Relaxed surfaces of HfInGa6Ni6 (R-3m)

Miller indices refer to the conventional cell with roughly a = 8.3 Å, c = 9.8 Å. A slab's termination, or an adsorbate's site, needn't be the most stable one. Unless it was free, the lattice is the bulk crystal's, which may come from another functional.

A (11-20) slab (12 Ga, 2 Hf, 2 In and 12 Ni atoms), relaxed in RPBE with the first 14 atoms held:
28
Lattice="5.988 0 0 -0.3596 8.3324 0 0 0 21.4795" pbc="T T F"
Ga -0.09 2.083 9.649
Ga 2.904 2.083 9.649
Ni 4.308 4.126 9.615
Ni 1.321 4.206 9.615
Ga -0.27 6.249 9.649
Ga 2.724 6.249 9.649
Ni 1.501 0.04 9.682
Ni 4.128 8.292 9.682
Hf 0 0 11.797
Ga 2.994 0 11.797
Ni 4.453 2.09 11.797
Ga -0.18 4.166 11.797
In 2.814 4.166 11.797
Ni 1.175 6.242 11.797
In 2.994 0 7.085
Ga 0 0 7.483
Hf -0.18 4.166 7.518
Ga 2.814 4.166 7.476
Ni 1.372 2.052 7.733
Ni 4.256 6.28 7.733
Ni 4.407 0.081 13.839
Ni 1.221 8.251 13.839
Ni 4.436 4.012 13.854
Ni 1.193 4.32 13.854
Ga 0.043 2.065 13.956
Ga 5.586 6.267 13.956
Ga 2.83 2.085 14.11
Ga 2.798 6.247 14.11

A (11-20) slab (12 Ga, 2 Hf, 2 In and 12 Ni atoms), relaxed in RPBE with the first 14 atoms held:
28
Lattice="5.988 0 0 -0.3596 8.3324 0 0 0 21.4795" pbc="T T F"
In 2.994 0 5.835
Ga 0 0 6.233
Ga 2.814 4.166 6.226
Hf -0.18 4.166 6.268
Ni 1.372 2.052 6.483
Ni 4.256 6.28 6.483
Ni 1.501 0.04 8.432
Ga -0.09 2.083 8.399
Ga 2.904 2.083 8.399
Ni 4.308 4.126 8.365
Ni 1.321 4.206 8.365
Ga -0.27 6.249 8.399
Ga 2.724 6.249 8.399
Ni 4.128 8.292 8.432
Ni 4.449 2.086 10.417
Ni 1.179 6.246 10.417
Ga 2.994 0 10.536
Ga -0.18 4.166 10.521
Hf 0 0 10.566
In 2.814 4.166 10.617
Ni 4.4 0.063 12.593
Ni 4.46 4.01 12.617
Ni 1.168 4.322 12.617
Ni 1.228 8.27 12.593
Ga 0.029 2.065 12.692
Ga 5.6 6.267 12.692
Ga 2.856 2.081 12.882
Ga 2.773 6.251 12.882

A (11-20) slab with C added as an adsorbate (1 C, 12 Ga, 2 Hf, 2 In and 12 Ni atoms), relaxed in RPBE with the first 14 atoms held:
29
Lattice="5.988 0 0 -0.3596 8.3324 0 0 0 21.4795" pbc="T T F"
Ga 2.83 2.085 6.12
Ga 2.798 6.247 6.12
Ga 0.043 2.065 6.274
Ga 5.586 6.267 6.274
Ni 4.407 0.081 6.391
Ni 4.436 4.012 6.375
Ni 1.193 4.32 6.375
Ni 1.221 8.251 6.391
Hf 0 0 8.432
Ga 2.994 0 8.432
Ni 4.453 2.09 8.432
Ga -0.18 4.166 8.432
In 2.814 4.166 8.432
Ni 1.175 6.242 8.432
Ga 0.124 1.985 10.376
Ni 4.391 4.109 10.515
Ga 5.705 6.368 10.528
Ni 1.321 8.318 10.517
Ni 4.059 8.298 10.541
Ga 2.651 6.193 10.644
Ga 3.086 2.065 10.702
Ni 1.048 4.216 10.941
C 5.543 4.834 12.001
Ni 1.503 1.94 12.545
Ni 4.214 6.081 12.533
Ga 5.939 0.036 12.647
Hf 5.073 2.976 12.866
Ga 2.483 4.222 12.946
In 2.691 8.228 13.214

A (11-20) slab with C added as an adsorbate (1 C, 12 Ga, 2 Hf, 2 In and 12 Ni atoms), relaxed in RPBE with the first 14 atoms held:
29
Lattice="5.988 0 0 -0.3596 8.3324 0 0 0 21.4795" pbc="T T F"
Ga 2.83 2.085 6.12
Ga 2.798 6.247 6.12
Ga 0.043 2.065 6.274
Ga 5.586 6.267 6.274
Ni 4.407 0.081 6.391
Ni 4.436 4.012 6.375
Ni 1.193 4.32 6.375
Ni 1.221 8.251 6.391
Hf 0 0 8.432
Ga 2.994 0 8.432
Ni 4.453 2.09 8.432
Ga -0.18 4.166 8.432
In 2.814 4.166 8.432
Ni 1.175 6.242 8.432
Ga 5.418 6.231 10.351
Ga 2.904 2.065 10.484
Ni 4.518 3.907 10.531
Ni 1.252 8.33 10.482
Ni 3.94 8.265 10.543
Ga 5.904 1.909 10.605
Ni 1.253 4.075 10.58
Ga 1.808 6.307 11.78
Ni 4.089 6.386 12.425
Ni 1.461 2.083 12.469
Ga 2.983 4.043 12.605
Hf -0.122 4.267 12.743
Ga 0.235 0.041 12.832
C -0.023 6.371 12.921
In 3.36 0.492 13.245

A (11-20) slab (12 Ga, 2 Hf, 2 In and 12 Ni atoms), relaxed in RPBE with the first 14 atoms held:
28
Lattice="5.988 0 0 -0.3596 8.3324 0 0 0 21.4795" pbc="T T F"
Ga 2.83 2.085 6.12
Ga 2.798 6.247 6.12
Ga 0.043 2.065 6.274
Ga 5.586 6.267 6.274
Ni 4.407 0.081 6.391
Ni 4.436 4.012 6.375
Ni 1.193 4.32 6.375
Ni 1.221 8.251 6.391
Hf 0 0 8.432
Ga 2.994 0 8.432
Ni 4.453 2.09 8.432
Ga -0.18 4.166 8.432
In 2.814 4.166 8.432
Ni 1.175 6.242 8.432
Ga -0.268 6.284 10.54
Ni 1.27 8.331 10.507
Ni 3.984 8.297 10.505
Ga 5.876 2.002 10.565
Ga 2.972 2.101 10.624
Ni 4.426 4.099 10.615
Ni 1.202 4.181 10.63
Ga 2.624 6.201 10.653
Ni 1.371 2.021 12.471
Ni 4.26 6.261 12.462
Ga 2.815 4.144 12.722
Hf 5.796 4.134 12.736
Ga -0.329 8.282 12.67
In 3.037 0.023 13.194
